Relaxed structures from a DFT study of one NH3 molecule in phosphosilicate glass with one P to eight Si (modelled as Si32P4O74)

They can include metastable forms, forms that only their symmetry keeps from distorting, and reference structures, such as a clean host or a free molecule. Many lattices were held, and may come from another functional. Learned potentials proposed many of the starting structures, and made any amorphous part.

A cell of the film with one added NH3 (3 H, 1 N, 74 O, 4 P and 32 Si atoms), relaxed in r2SCAN+rVV10:
114
Lattice="11.5615 0.1275 0.0346 0.1273 11.7925 -0.2104 0.0342 -0.2102 11.7808" pbc="T T T"
O 5.053 10.486 0.188
O 9.405 8.389 0.312
H 8.361 0.924 0.351
N 7.351 1.049 0.424
O 9.951 3.775 0.381
H 6.982 0.212 0.871
O 1.664 10.804 0.853
H 7.177 1.821 1.069
O 3.671 3.717 1.329
O 11.067 6.661 1.333
O 1.548 5.243 1.575
O 5.727 8.226 1.614
Si 5.036 9.697 1.575
Si 9.789 7.649 1.689
Si 9.833 3.554 1.974
O 3.918 6.348 2.053
O 3.531 9.447 2.102
Si 3.066 4.98 2.166
O 8.636 6.69 2.244
Si 2.17 10.294 2.29
O 8.362 4.07 2.396
P 0.279 5.696 2.381
O 10.04 2.039 2.46
O 5.841 10.765 2.52
O 11.007 4.494 2.597
Si 5.279 7.01 2.619
O 6.317 5.774 2.695
O 10.551 11.255 2.773
O 10.157 8.66 2.853
Si 7.873 5.499 3.006
O 1.008 9.417 2.952
O 2.565 11.539 3.233
Si 11.037 9.848 3.436
Si 10.377 0.943 3.613
O 0.515 6.375 3.644
O 2.919 4.671 3.728
O 8.021 10.121 3.675
P 6.731 10.785 3.796
O 5.169 7.687 4.094
O 0.287 1.114 4.162
O 2.704 2.199 4.213
O 6.673 0.53 4.327
Si 1.864 0.85 4.449
O 8.16 5.409 4.593
O 9.256 1.023 4.787
Si 2.387 3.649 4.844
O 5.802 10.174 4.899
O 11.007 9.998 5.049
O 7.485 2.923 5.207
O 0.823 3.722 5.23
Si 7.752 1.337 5.266
Si 5.573 8.61 5.357
Si 8.336 4.233 5.705
O 9.885 3.813 5.819
O 1.826 9.08 5.779
O 2.071 0.443 6.001
O 6.9 8.057 6.078
O 3.206 3.934 6.205
O 2.881 6.581 6.175
Si 0.381 9.62 6.31
Si 11.332 3.447 6.433
O 4.365 8.709 6.405
Si 2.862 8.149 6.593
O 7.371 0.771 6.768
O 11.557 1.91 6.902
Si 3.553 5.318 6.947
O 5.162 5.434 6.954
O 7.711 4.787 7.081
O 0.478 10.976 7.212
Si 1.063 0.637 7.266
O 11.363 8.592 7.285
O 9.079 7.471 7.453
Si 7.55 7.953 7.555
O 0.082 4.21 7.699
Si 6.45 5.342 7.92
O 8.938 2.296 7.974
O 2.44 8.271 8.136
P 7.895 1.295 8.158
Si 10.396 7.846 8.304
O 7.516 9.374 8.284
O 3 5.304 8.448
O 6.757 6.846 8.437
O 1.919 1.069 8.58
O 8.238 -0.012 8.916
O 6.642 1.848 8.939
O 11.041 6.526 8.932
O 6.159 4.407 9.196
Si 11.328 4.971 9.16
Si 7.541 10.54 9.383
O 10.094 8.793 9.565
O 6.01 10.92 9.634
Si 2.607 8.453 9.712
O 10.038 4.262 9.855
Si 6.533 3.078 10.029
Si 2.495 5.462 9.963
O 4.09 9.051 9.957
O 1.048 4.741 10.103
Si 2.264 0.874 10.155
O 3.604 11.623 10.154
O 1.471 9.44 10.281
O 2.436 7.011 10.411
Si 4.688 10.478 10.421
O 9.944 1.732 10.467
P 9.517 3.091 10.747
O 0.938 0.252 10.84
O 7.961 3.346 10.774
O 8.285 10.124 10.757
O 2.747 2.237 10.891
O 3.563 4.74 10.91
Si 9.694 9.356 11.012
O 5.343 2.811 11.083
Si 0.855 10.575 11.261
Si 3.84 3.269 11.5
O 10.858 10.35 11.539

A cell of the film with one added NH3 (3 H, 1 N, 74 O, 4 P and 32 Si atoms), relaxed in r2SCAN+rVV10:
114
Lattice="11.5615 0.1275 0.0346 0.1273 11.7925 -0.2104 0.0342 -0.2102 11.7808" pbc="T T T"
O 5.036 10.49 0.213
O 9.436 8.387 0.296
O 10.035 3.565 0.411
H 1.14 2.709 0.67
O 1.762 10.676 0.831
H 0.486 1.36 1.268
O 3.711 3.775 1.269
O 11.042 6.617 1.336
N 1.213 2.05 1.444
O 1.537 5.221 1.577
O 5.752 8.21 1.597
Si 5.087 9.695 1.593
Si 9.795 7.651 1.683
Si 9.816 3.505 2.004
O 3.904 6.366 2.079
Si 3.07 4.981 2.153
O 8.609 6.738 2.247
O 3.613 9.448 2.199
H 0.936 2.559 2.279
O 8.355 4.111 2.304
Si 2.222 10.258 2.311
P 0.264 5.668 2.389
O 5.95 10.746 2.499
O 9.919 2.025 2.615
O 10.987 4.468 2.621
Si 5.288 7.011 2.616
O 6.311 5.762 2.694
O 10.202 8.662 2.832
O 10.637 11.254 2.844
Si 7.876 5.508 2.978
O 1.061 9.372 2.966
O 2.543 11.53 3.236
Si 11.097 9.814 3.46
O 0.506 6.352 3.647
Si 10.391 0.925 3.715
O 2.912 4.627 3.701
O 8.115 10.127 3.696
P 6.819 10.783 3.782
O 5.225 7.694 4.094
O 0.307 1.178 4.198
O 6.745 0.53 4.304
O 2.763 2.169 4.278
Si 1.881 0.843 4.462
O 8.204 5.38 4.555
O 9.307 0.945 4.924
Si 2.46 3.632 4.874
O 5.882 10.181 4.883
O 11.064 9.911 5.077
O 7.548 2.909 5.207
Si 7.786 1.321 5.29
O 0.917 3.723 5.343
Si 5.65 8.621 5.343
Si 8.388 4.231 5.691
O 9.941 3.81 5.808
O 1.916 9.079 5.796
O 2.061 0.391 6.004
O 3.021 6.585 6.137
O 6.976 8.054 6.06
O 3.374 3.946 6.163
Si 0.457 9.572 6.332
O 4.458 8.738 6.407
Si 11.361 3.421 6.478
Si 2.968 8.145 6.584
O 7.336 0.765 6.779
O 11.558 1.874 6.923
O 7.754 4.823 7.049
Si 3.606 5.316 6.968
O 5.195 5.435 7.18
O 0.493 10.932 7.232
Si 1.068 0.599 7.275
O 11.51 8.522 7.326
O 9.183 7.509 7.402
Si 7.655 7.987 7.524
O 11.592 4.274 7.816
O 8.875 2.35 7.965
Si 6.576 5.379 7.997
P 7.855 1.325 8.149
O 2.568 8.213 8.132
O 7.622 9.423 8.233
Si 10.475 7.829 8.315
O 2.843 5.263 8.375
O 6.898 6.897 8.456
O 1.948 1.039 8.566
O 6.586 1.872 8.915
O 8.24 0.06 8.955
O 11.045 6.496 8.985
Si 11.308 4.939 9.231
O 6.441 4.477 9.328
Si 7.616 10.542 9.376
O 10.146 8.795 9.554
Si 2.691 8.387 9.71
O 6.086 10.874 9.683
Si 2.487 5.404 9.932
O 9.997 4.289 9.963
O 4.175 8.97 9.992
Si 2.343 0.82 10.123
Si 6.628 3.064 10.057
O 3.67 11.548 10.064
O 1.041 4.696 10.166
O 1.542 9.378 10.239
O 10.244 1.736 10.297
O 2.478 6.947 10.403
Si 4.74 10.421 10.427
P 9.638 2.975 10.743
O 8.379 10.167 10.748
O 1.043 0.182 10.84
O 2.874 2.187 10.817
O 8.063 3.007 10.832
O 3.639 4.676 10.772
Si 9.762 9.357 11.008
O 5.444 2.801 11.116
Si 0.955 10.501 11.245
Si 3.915 3.247 11.463
O 10.953 10.308 11.544

A cell of the film with one added NH3 (3 H, 1 N, 74 O, 4 P and 32 Si atoms), relaxed in r2SCAN+rVV10:
114
Lattice="11.5615 0.1275 0.0346 0.1273 11.7925 -0.2104 0.0342 -0.2102 11.7808" pbc="T T T"
O 4.963 10.559 0.18
O 9.179 8.417 0.332
O 9.928 3.581 0.384
H 4.502 0.778 0.707
O 1.626 10.863 0.833
N 4.195 1.648 1.144
O 10.769 6.614 1.329
O 3.51 3.93 1.387
O 1.378 5.453 1.568
O 5.66 8.286 1.615
Si 4.981 9.756 1.571
H 3.397 1.432 1.748
Si 9.594 7.71 1.717
H 4.941 1.944 1.776
Si 9.718 3.555 1.973
O 3.761 6.533 2.079
O 3.487 9.549 2.137
Si 2.887 5.178 2.169
O 8.281 4.219 2.291
Si 2.11 10.374 2.285
P 11.63 5.863 2.412
O 8.407 6.873 2.381
O 5.792 10.831 2.501
O 9.793 2.067 2.569
O 10.947 4.446 2.573
Si 5.176 7.079 2.623
O 6.154 5.788 2.681
O 10.118 8.739 2.796
O 10.506 11.302 2.852
Si 7.722 5.564 3.01
O 0.979 9.484 2.971
O 2.461 11.685 3.163
Si 10.999 9.874 3.458
O 0.208 6.425 3.649
Si 10.259 0.986 3.684
O 2.697 4.868 3.732
O 7.951 10.147 3.683
P 6.666 10.821 3.791
O 2.573 2.339 4.085
O 5.123 7.737 4.109
O 0.176 1.245 4.159
O 6.606 0.568 4.311
Si 1.758 0.986 4.4
O 8.008 5.397 4.587
Si 2.304 3.762 4.819
O 9.175 1 4.894
O 5.724 10.216 4.889
O 10.987 9.929 5.075
O 7.393 2.933 5.231
Si 7.659 1.351 5.3
O 0.785 3.802 5.349
Si 5.541 8.649 5.371
Si 8.249 4.249 5.713
O 9.806 3.83 5.763
O 1.83 9.051 5.85
O 2.012 0.58 5.94
O 6.903 8.114 6.048
O 3.281 3.947 6.087
O 2.901 6.563 6.242
Si 0.378 9.612 6.335
Si 11.223 3.478 6.465
O 4.366 8.711 6.462
Si 2.869 8.125 6.671
O 7.215 0.764 6.777
O 11.461 1.935 6.905
Si 3.521 5.257 6.992
O 7.67 4.837 7.094
Si 1.012 0.693 7.23
O 5.113 5.41 7.16
O 0.477 11.011 7.157
O 9.101 7.483 7.423
O 11.371 8.645 7.386
Si 7.581 8.006 7.512
O 11.409 4.343 7.794
O 8.769 2.361 7.907
Si 6.472 5.404 8.015
P 7.73 1.364 8.135
O 2.453 8.215 8.218
O 7.593 9.453 8.206
Si 10.378 7.857 8.344
O 2.808 5.085 8.409
O 6.774 6.941 8.43
O 1.887 1.097 8.534
O 6.468 1.946 8.875
O 8.099 0.116 8.976
O 11.04 6.56 9.002
Si 11.212 4.984 9.234
O 6.324 4.538 9.367
Si 7.507 10.564 9.352
O 9.979 8.774 9.6
O 5.948 10.817 9.608
Si 2.613 8.237 9.81
O 9.865 4.39 9.963
Si 2.455 5.189 9.98
O 3.522 11.461 10.009
Si 2.184 0.754 10.093
Si 6.502 3.104 10.064
O 4.087 8.873 10.082
O 10.179 1.838 10.208
O 0.931 4.632 10.151
O 2.523 6.755 10.42
Si 4.619 10.362 10.38
O 1.456 9.154 10.462
O 0.862 0.002 10.644
P 9.539 3.041 10.701
O 8.246 10.222 10.747
O 7.965 3.031 10.796
O 3.502 4.363 10.826
O 2.639 2.024 10.968
Si 9.591 9.356 11.04
O 5.372 2.76 11.135
Si 0.821 10.422 11.25
O 10.828 10.235 11.598
Si 3.806 2.964 11.698
